Relaxed structures: I-42d AgGaS2(101) on F-43m CdS(100)

2 cells of AgGaS2(101) on 4 of CdS(100), with [010] along [001]; the film is strained by +2.2% and −0.7% in the plane and −1.1% along its normal. The learned potential PET-MAD placed the film on the substrate, for up to three pairs of terminations. DFT then relaxed up to 6 Å on each side of the interface, with the rest of the substrate held and the rest of the film rigid, and the same atoms of each slab alone.

The interface (20 Ag, 32 Cd, 20 Ga and 72 S atoms), relaxed in r2SCAN+rVV10:
144
Lattice="4.1451 4.1451 0 -8.2902 8.2902 0 0 0 60.48" pbc="T T F"
Cd 0.002 8.282 6.866
Cd -4.143 12.427 6.866
S -1.817 4.143 7.067
S 1.823 4.144 7.07
S -5.963 8.288 7.067
S -2.323 8.289 7.07
Cd -2.072 2.071 8.56
Cd -6.217 6.216 8.56
Cd -2.072 6.214 8.557
Cd -6.217 10.359 8.557
S 0.001 2.061 10.043
S -4.144 6.206 10.043
S 0 6.23 10.042
S -4.145 10.375 10.042
Cd 0 0 11.492
Cd -4.145 4.145 11.492
Cd 0 4.145 11.492
Cd -4.145 8.29 11.492
S -2.072 4.145 12.958
S 2.072 4.145 12.958
S -6.218 8.29 12.958
S -2.072 8.29 12.958
Cd -2.072 2.072 14.423
Cd 2.072 2.072 14.423
Cd -6.218 6.218 14.423
Cd -2.072 6.218 14.423
S 0 2.072 15.889
S -4.145 6.218 15.889
S 0 6.218 15.889
S -4.145 10.363 15.889
Cd 0 0 17.354
Cd -4.145 4.145 17.354
Cd 0 4.145 17.354
Cd -4.145 8.29 17.354
S -2.072 4.145 18.82
S 2.072 4.145 18.82
S -6.218 8.29 18.82
S -2.072 8.29 18.82
Cd -2.072 2.072 20.285
Cd 2.072 2.072 20.285
Cd -6.218 6.218 20.285
Cd -2.072 6.218 20.285
S 0 2.072 21.751
S -4.145 6.218 21.751
S 0 6.218 21.751
S -4.145 10.363 21.751
Cd 0 0 23.216
Cd -4.145 4.145 23.216
Cd 0 4.145 23.216
Cd -4.145 8.29 23.216
S 2.05 4.024 24.662
S -2.073 4.152 24.672
S -6.215 8.272 24.659
S -2.058 8.43 24.694
Cd 2.067 6.152 26.005
Cd -2.074 6.295 26.02
Cd -6.243 10.262 26.21
Cd -6.213 6.334 26.282
S 0.005 6.212 27.523
S -0.124 1.707 27.552
S -4.013 6.344 27.621
S -4.205 10.462 27.685
Cd -0.032 3.958 28.461
Ag -0.194 8.223 28.807
Cd -3.569 8.402 28.936
Ag 3.744 4.023 29.367
S -1.676 9.487 30.319
S 1.195 3.639 30.574
Ag -5.625 7.618 31.236
Ag 0.275 5.803 31.406
S -2.117 6.285 31.651
S -7.996 8.465 31.77
Ga 0.192 2.436 32.176
Ga -2.053 8.462 32.272
S -2.041 2.817 32.642
S -4.248 9.007 32.742
Ga -2.568 4.898 33.39
Ga -4.664 11.182 33.387
S -4.797 5.033 33.906
S 1.446 3.046 33.986
Ag 1.133 5.541 34.524
Ag -5.117 7.509 34.588
S -1.352 5.385 35.261
S -3.425 11.602 35.261
Ag 0.652 1.636 35.892
Ag -1.42 7.854 35.892
S -1.746 1.967 36.685
S -3.819 8.185 36.685
Ga -1.916 4.204 37.126
Ga -3.989 10.422 37.126
S 2.146 2.548 37.744
S -4.072 4.621 37.744
Ga 1.727 4.705 38.353
Ga -4.491 6.777 38.353
S -0.508 4.873 38.796
S -6.725 6.946 38.796
Ag -0.839 7.268 39.593
Ag -7.057 9.341 39.593
S 2.907 5.27 40.219
S -3.31 7.343 40.219
Ag -1.306 3.594 40.85
Ag -3.378 9.812 40.85
S -3.704 3.925 41.644
S -5.777 10.143 41.644
Ga 2.344 4.089 42.084
Ga -3.874 6.162 42.084
S 0.188 4.506 42.702
S -6.029 6.579 42.702
Ga -0.231 6.662 43.311
Ga -6.449 8.735 43.311
S -0.393 0.614 43.755
S -2.466 6.831 43.755
Ag -0.724 3.008 44.551
Ag -2.797 9.226 44.551
S 0.949 7.228 45.177
S -5.268 9.301 45.177
Ag 2.954 3.479 45.808
Ag -3.264 5.552 45.808
S 0.555 3.81 46.602
S -5.662 5.883 46.602
Ga 0.386 6.047 47.043
Ga -5.832 8.12 47.043
S -1.77 6.464 47.66
S -7.987 8.536 47.66
Ga -0.117 2.403 48.269
Ga -2.189 8.62 48.269
S -2.351 2.571 48.713
S -4.423 8.789 48.713
Ag -2.681 4.974 49.559
Ag -4.754 11.191 49.559
S 1.052 2.95 50.134
S -1.021 9.167 50.134
Ag 1.179 5.399 50.811
Ag -5.038 7.472 50.811
S -1.262 5.793 51.531
S -7.48 7.865 51.531
Ga 0.474 1.832 52.064
Ga -1.599 8.05 52.064
Ga -2.397 4.203 52.607
Ga -4.47 10.421 52.607
S -1.65 2.123 52.804
S -3.722 8.341 52.804
S 1.93 2.551 53.615
S -4.288 4.623 53.615

The strained slab of I-42d AgGaS2(101) alone (20 Ag, 20 Ga and 40 S atoms), relaxed in r2SCAN+rVV10:
80
Lattice="4.1451 4.1451 0 -8.2902 8.2902 0 0 0 38.4" pbc="T T F"
S 0.298 3.323 7.42
S -1.774 9.541 7.42
Ag 2.582 3.681 7.824
Ag -3.635 5.754 7.825
Ag 0.576 5.491 8.665
Ag -5.641 7.565 8.665
S -1.773 6.308 9.162
S -7.991 8.38 9.161
Ga 0.051 2.389 9.43
Ga -2.021 8.607 9.429
S -2.124 2.739 10.122
S -4.196 8.957 10.122
Ga -2.581 4.881 10.781
Ga -4.654 11.098 10.781
S 1.406 2.965 11.211
S -4.811 5.038 11.211
Ag 1.104 5.392 11.97
Ag -5.114 7.465 11.97
S -1.37 5.414 12.632
S -3.442 11.632 12.632
Ag 0.635 1.665 13.263
Ag -1.438 7.883 13.263
S -1.764 1.996 14.057
S -3.836 8.214 14.057
Ga -1.933 4.233 14.498
Ga -4.006 10.451 14.498
S 2.129 2.577 15.115
S -4.089 4.65 15.115
Ga 1.709 4.734 15.725
Ga -4.508 6.806 15.725
S -0.525 4.902 16.168
S -6.743 6.975 16.168
Ag -0.856 7.297 16.965
Ag -7.074 9.37 16.965
S 2.89 5.299 17.59
S -3.328 7.372 17.59
Ag -1.323 3.623 18.222
Ag -3.396 9.841 18.222
S -3.722 3.954 19.015
S -5.794 10.172 19.015
Ga 2.326 4.118 19.456
Ga -3.891 6.191 19.456
S 0.171 4.535 20.074
S -6.047 6.607 20.074
Ga -0.249 6.691 20.683
Ga -6.466 8.764 20.683
S -0.41 0.642 21.126
S -2.483 6.86 21.126
Ag -0.742 3.037 21.923
Ag -2.814 9.255 21.923
S 0.932 7.257 22.549
S -5.285 9.33 22.549
Ag 2.937 3.508 23.18
Ag -3.281 5.581 23.18
S 0.538 3.839 23.974
S -5.68 5.912 23.974
Ga 0.368 6.076 24.414
Ga -5.849 8.149 24.414
S -1.787 6.493 25.032
S -8.005 8.565 25.032
Ga -0.134 2.432 25.641
Ga -2.207 8.649 25.641
S -2.368 2.6 26.085
S -4.441 8.818 26.085
Ag -2.699 5.003 26.931
Ag -4.771 11.22 26.931
S 1.034 2.979 27.506
S -1.038 9.196 27.506
Ag 1.162 5.428 28.183
Ag -5.056 7.501 28.183
S -1.279 5.822 28.903
S -7.497 7.894 28.903
Ga 0.456 1.861 29.435
Ga -1.616 8.079 29.435
Ga -2.415 4.232 29.979
Ga -4.487 10.45 29.979
S -1.667 2.152 30.176
S -3.74 8.37 30.176
S 1.912 2.58 30.987
S -4.305 4.652 30.987

The interface (20 Ag, 32 Cd, 20 Ga and 72 S atoms), relaxed in r2SCAN+rVV10:
144
Lattice="4.1451 4.1451 0 -8.2902 8.2902 0 0 0 61.44" pbc="T T F"
S 1.972 4.136 6.695
S -2.173 8.281 6.695
Cd 2.101 5.748 8.442
Cd -2.044 9.894 8.442
Cd 2.097 2.537 8.454
Cd -2.048 6.682 8.454
S 0.008 2.068 9.857
S -4.137 6.213 9.857
S 0.016 6.221 9.854
S -4.129 10.366 9.854
Cd -4.126 4.144 11.331
Cd -0.021 4.146 11.325
Cd -8.271 8.289 11.331
Cd -4.167 8.291 11.325
S -2.072 4.145 12.783
S 2.072 4.145 12.783
S -6.218 8.29 12.783
S -2.072 8.29 12.783
Cd -2.072 2.072 14.249
Cd 2.072 2.072 14.249
Cd -6.218 6.218 14.249
Cd -2.072 6.218 14.249
S 0 2.072 15.714
S -4.145 6.218 15.714
S 0 6.218 15.714
S -4.145 10.363 15.714
Cd 0 0 17.18
Cd -4.145 4.145 17.18
Cd 0 4.145 17.18
Cd -4.145 8.29 17.18
S -2.072 4.145 18.645
S 2.072 4.145 18.645
S -6.218 8.29 18.645
S -2.072 8.29 18.645
Cd -2.072 2.072 20.111
Cd 2.072 2.072 20.111
Cd -6.218 6.218 20.111
Cd -2.072 6.218 20.111
S 0 2.072 21.576
S -4.145 6.218 21.576
S 0 6.218 21.576
S -4.145 10.363 21.576
Cd 0 0 23.042
Cd -4.145 4.145 23.042
Cd 0 4.145 23.042
Cd -4.145 8.29 23.042
S -2.072 4.145 24.508
S 2.072 4.145 24.508
S -6.218 8.29 24.508
S -2.072 8.29 24.508
Cd -6.19 6.236 25.883
Cd -1.996 6.218 25.917
Cd 2.01 6.192 26.005
Cd 2.093 2.111 26.092
S -0.067 5.853 27.426
S -4.123 6.367 27.361
S -3.97 10.227 27.442
S -0.101 2.138 27.543
Cd 0.099 8.176 28.062
Cd -7.853 8.19 28.701
Cd -3.933 8.087 29.241
S -5.905 9.479 29.814
Cd -0.747 2.975 29.91
S -3.046 3.915 30.297
S -0.58 0.641 31.178
S -2.589 7.271 31.262
Ga -0.324 6.963 31.644
Ga -6.618 8.824 31.817
S -0.013 4.644 31.92
S -6.197 6.612 32.007
Ga 2.05 4.178 32.799
Ga -4.084 6.29 32.785
S -6.025 10.292 33.436
S -3.949 4.096 33.48
Ag -1.445 3.868 33.871
Ag -3.492 10.015 33.913
S 2.538 5.487 34.6
S -3.648 7.556 34.646
Ag 0.792 1.203 35.394
Ag -1.264 7.414 35.404
S -0.798 5.011 36.056
S -7.022 7.103 36.07
Ga 1.434 4.892 36.522
Ga -4.783 6.964 36.522
S 1.851 2.736 37.14
S -4.367 4.809 37.14
Ga -2.21 4.39 37.749
Ga -4.283 10.607 37.749
S -2.042 2.155 38.193
S -4.114 8.373 38.193
Ag 0.353 1.824 38.989
Ag -1.719 8.041 38.989
S -1.645 5.57 39.615
S -3.717 11.788 39.615
Ag 0.824 5.502 40.246
Ag -5.394 7.575 40.246
S 1.155 3.104 41.04
S -5.062 5.176 41.04
Ga -2.826 5.006 41.48
Ga -4.898 11.224 41.48
S -2.409 2.851 42.098
S -4.482 9.069 42.098
Ga -0.253 2.432 42.707
Ga -2.325 8.649 42.707
S -0.084 0.197 43.151
S -2.156 6.415 43.151
Ag 0.238 6.084 43.947
Ag -5.979 8.156 43.947
S 0.313 3.612 44.573
S -1.759 9.83 44.573
Ag 2.782 3.544 45.204
Ag -3.436 5.617 45.204
S -3.105 3.218 45.998
S -5.177 9.436 45.998
Ga -0.868 3.049 46.439
Ga -2.94 9.266 46.439
S -0.451 0.893 47.056
S -2.524 7.111 47.056
Ga -0.367 6.691 47.666
Ga -6.585 8.764 47.666
S -0.198 4.457 48.109
S -6.416 6.53 48.109
Ag 2.196 4.126 48.906
Ag -4.021 6.198 48.906
S 0.199 7.872 49.532
S -6.019 9.945 49.532
Ag -1.478 3.704 50.191
Ag -3.551 9.921 50.191
S -1.176 1.284 50.952
S -3.249 7.502 50.952
Ga 1.057 1.124 51.38
Ga -1.015 7.342 51.38
S -0.56 5.197 52.041
S -6.778 7.269 52.041
Ga 1.61 4.846 52.735
Ga -4.608 6.919 52.735
S 1.872 2.549 53.004
S -4.346 4.621 53.004
Ag -2.002 3.774 53.479
Ag -4.074 9.992 53.479
Ag -0.001 1.947 54.304
Ag -2.073 8.165 54.304
S 1.866 5.769 54.753
S -4.351 7.841 54.753

The strained slab of I-42d AgGaS2(101) alone (20 Ag, 20 Ga and 40 S atoms), relaxed in r2SCAN+rVV10:
80
Lattice="4.1451 4.1451 0 -8.2902 8.2902 0 0 0 38.4" pbc="T T F"
S -0.647 0.903 7.414
S -2.719 7.121 7.413
S -0.081 4.62 8.223
S -6.299 6.691 8.221
Ga -0.83 6.699 8.419
Ga -7.048 8.771 8.42
Ga 2.042 4.325 8.962
Ga -4.175 6.397 8.961
S -3.834 4.141 9.491
S -5.909 10.36 9.492
Ag -1.387 3.746 10.221
Ag -3.462 9.962 10.219
S 2.612 5.445 10.895
S -3.605 7.514 10.894
Ag 0.953 1.27 11.461
Ag -1.118 7.488 11.458
S -0.795 5.082 12.309
S -7.012 7.153 12.309
Ga 1.438 4.901 12.757
Ga -4.779 6.973 12.757
S 1.855 2.745 13.374
S -4.363 4.818 13.374
Ga -2.206 4.399 13.984
Ga -4.279 10.616 13.984
S -2.038 2.164 14.427
S -4.11 8.382 14.427
Ag 0.357 1.833 15.224
Ag -1.715 8.05 15.224
S -1.641 5.579 15.85
S -3.713 11.797 15.85
Ag 0.828 5.511 16.481
Ag -5.389 7.583 16.481
S 1.159 3.112 17.274
S -5.058 5.185 17.274
Ga -2.821 5.015 17.715
Ga -4.894 11.233 17.715
S -2.405 2.86 18.333
S -4.477 9.078 18.333
Ga -0.248 2.441 18.942
Ga -2.321 8.658 18.942
S -0.08 0.206 19.385
S -2.152 6.424 19.385
Ag 0.242 6.093 20.182
Ag -5.975 8.165 20.182
S 0.317 3.621 20.808
S -1.755 9.839 20.808
Ag 2.786 3.553 21.439
Ag -3.432 5.626 21.439
S -3.1 3.227 22.233
S -5.173 9.445 22.233
Ga -0.864 3.058 22.673
Ga -2.936 9.275 22.673
S -0.447 0.902 23.291
S -2.519 7.12 23.291
Ga -0.363 6.7 23.9
Ga -6.581 8.773 23.9
S -0.194 4.466 24.344
S -6.412 6.538 24.344
Ag 2.2 4.135 25.14
Ag -4.017 6.207 25.14
S 0.203 7.881 25.766
S -6.015 9.954 25.766
Ag -1.474 3.712 26.426
Ag -3.546 9.93 26.426
S -1.172 1.293 27.187
S -3.245 7.511 27.187
Ga 1.062 1.133 27.615
Ga -1.011 7.35 27.615
S -0.556 5.206 28.275
S -6.774 7.278 28.275
Ga 1.614 4.855 28.97
Ga -4.604 6.928 28.97
S 1.876 2.557 29.239
S -4.342 4.63 29.239
Ag -1.998 3.783 29.713
Ag -4.07 10.001 29.713
Ag 0.003 1.956 30.538
Ag -2.069 8.174 30.538
S 1.871 5.778 30.987
S -4.347 7.85 30.987

The interface (20 Ag, 32 Cd, 20 Ga and 72 S atoms), relaxed in r2SCAN+rVV10:
144
Lattice="4.1451 4.1451 0 -8.2902 8.2902 0 0 0 61.44" pbc="T T F"
S 1.972 4.136 6.763
S -2.173 8.281 6.763
Cd 2.097 2.537 8.522
Cd 2.101 5.748 8.51
Cd -2.048 6.682 8.522
Cd -2.044 9.894 8.51
S 0.008 2.068 9.925
S -4.137 6.213 9.925
S 0.016 6.221 9.921
S -4.129 10.366 9.921
Cd -4.126 4.144 11.398
Cd -0.021 4.146 11.393
Cd -8.271 8.289 11.398
Cd -4.167 8.291 11.393
S -2.072 4.145 12.851
S 2.072 4.145 12.851
S -6.218 8.29 12.851
S -2.072 8.29 12.851
Cd -2.072 2.072 14.317
Cd 2.072 2.072 14.317
Cd -6.218 6.218 14.317
Cd -2.072 6.218 14.317
S 0 2.072 15.782
S -4.145 6.218 15.782
S 0 6.218 15.782
S -4.145 10.363 15.782
Cd 0 0 17.248
Cd -4.145 4.145 17.248
Cd 0 4.145 17.248
Cd -4.145 8.29 17.248
S -2.072 4.145 18.713
S 2.072 4.145 18.713
S -6.218 8.29 18.713
S -2.072 8.29 18.713
Cd -2.072 2.072 20.179
Cd 2.072 2.072 20.179
Cd -6.218 6.218 20.179
Cd -2.072 6.218 20.179
S 0 2.072 21.644
S -4.145 6.218 21.644
S 0 6.218 21.644
S -4.145 10.363 21.644
Cd 0 0 23.11
Cd -4.145 4.145 23.11
Cd 0 4.145 23.11
Cd -4.145 8.29 23.11
S -2.072 4.145 24.575
S 2.072 4.145 24.575
S -6.218 8.29 24.575
S -2.072 8.29 24.575
Cd -6.178 6.238 25.992
Cd -2.12 6.206 25.997
Cd 2.077 2.098 26.087
Cd 1.985 6.189 26.076
S -0.058 2.082 27.494
S -0.14 5.95 27.513
S -4.137 6.354 27.539
S -4.048 10.344 27.482
Cd -0.037 8.225 28.557
Cd -7.729 8.273 28.772
Cd -0.493 3.943 29.223
Cd -3.752 8.331 29.178
S -5.885 8.975 30.208
S -2.686 3.659 30.384
S -2.182 9.499 30.969
Ag -5.192 11.163 31.101
Ag -3.906 5.74 31.276
S 0.717 3.764 31.425
Ag 0.367 6.161 32.006
Ag -5.775 7.695 32.401
S 0.06 0.204 32.788
S -2.06 6.424 32.757
Ga -0.122 2.528 33.108
Ga -2.314 8.656 33.102
S -2.244 2.862 33.898
S -4.367 9.113 33.957
Ga -2.726 5.008 34.441
Ga -4.865 11.3 34.465
S -4.994 5.179 34.77
S 1.21 3.108 34.899
Ag 0.87 5.498 35.688
Ag -5.371 7.517 35.707
S -1.6 5.646 36.317
S -3.672 11.864 36.317
Ag 0.405 1.897 36.948
Ag -1.668 8.115 36.948
S -1.994 2.228 37.742
S -4.066 8.446 37.742
Ga -2.163 4.465 38.182
Ga -4.236 10.683 38.182
S 1.899 2.809 38.8
S -4.319 4.882 38.8
Ga 1.479 4.966 39.409
Ga -4.738 7.038 39.409
S -0.755 5.135 39.853
S -6.973 7.207 39.853
Ag 0.986 1.312 40.649
Ag -1.086 7.529 40.649
S 2.66 5.532 41.275
S -3.558 7.604 41.275
Ag -1.553 3.855 41.906
Ag -3.626 10.073 41.906
S -3.952 4.186 42.7
S -6.024 10.404 42.7
Ga 2.096 4.351 43.141
Ga -4.121 6.423 43.141
S -0.059 4.767 43.758
S -6.277 6.84 43.758
Ga -0.479 6.924 44.367
Ga -6.696 8.996 44.367
S -0.64 0.875 44.811
S -2.713 7.092 44.811
Ag -0.972 3.269 45.608
Ag -3.044 9.487 45.608
S 0.702 7.489 46.233
S -5.515 9.562 46.233
Ag 2.707 3.74 46.864
Ag -3.511 5.813 46.864
S 0.308 4.072 47.658
S -5.91 6.144 47.658
Ga 0.139 6.309 48.099
Ga -6.079 8.381 48.099
S 0.056 0.507 48.717
S -2.017 6.725 48.717
Ga -0.364 2.664 49.326
Ga -2.436 8.882 49.326
S -2.598 2.833 49.769
S -4.671 9.05 49.769
Ag -2.929 5.235 50.615
Ag -5.001 11.453 50.615
S 0.804 3.211 51.19
S -1.268 9.429 51.19
Ag 0.932 5.66 51.867
Ag -5.286 7.733 51.867
S -1.509 6.054 52.587
S -7.727 8.126 52.587
Ga 0.227 2.093 53.12
Ga -1.846 8.311 53.12
Ga -2.645 4.464 53.664
Ga -4.717 10.682 53.664
S -1.897 2.385 53.86
S -3.969 8.602 53.86
S 1.683 2.812 54.671
S -4.535 4.885 54.671
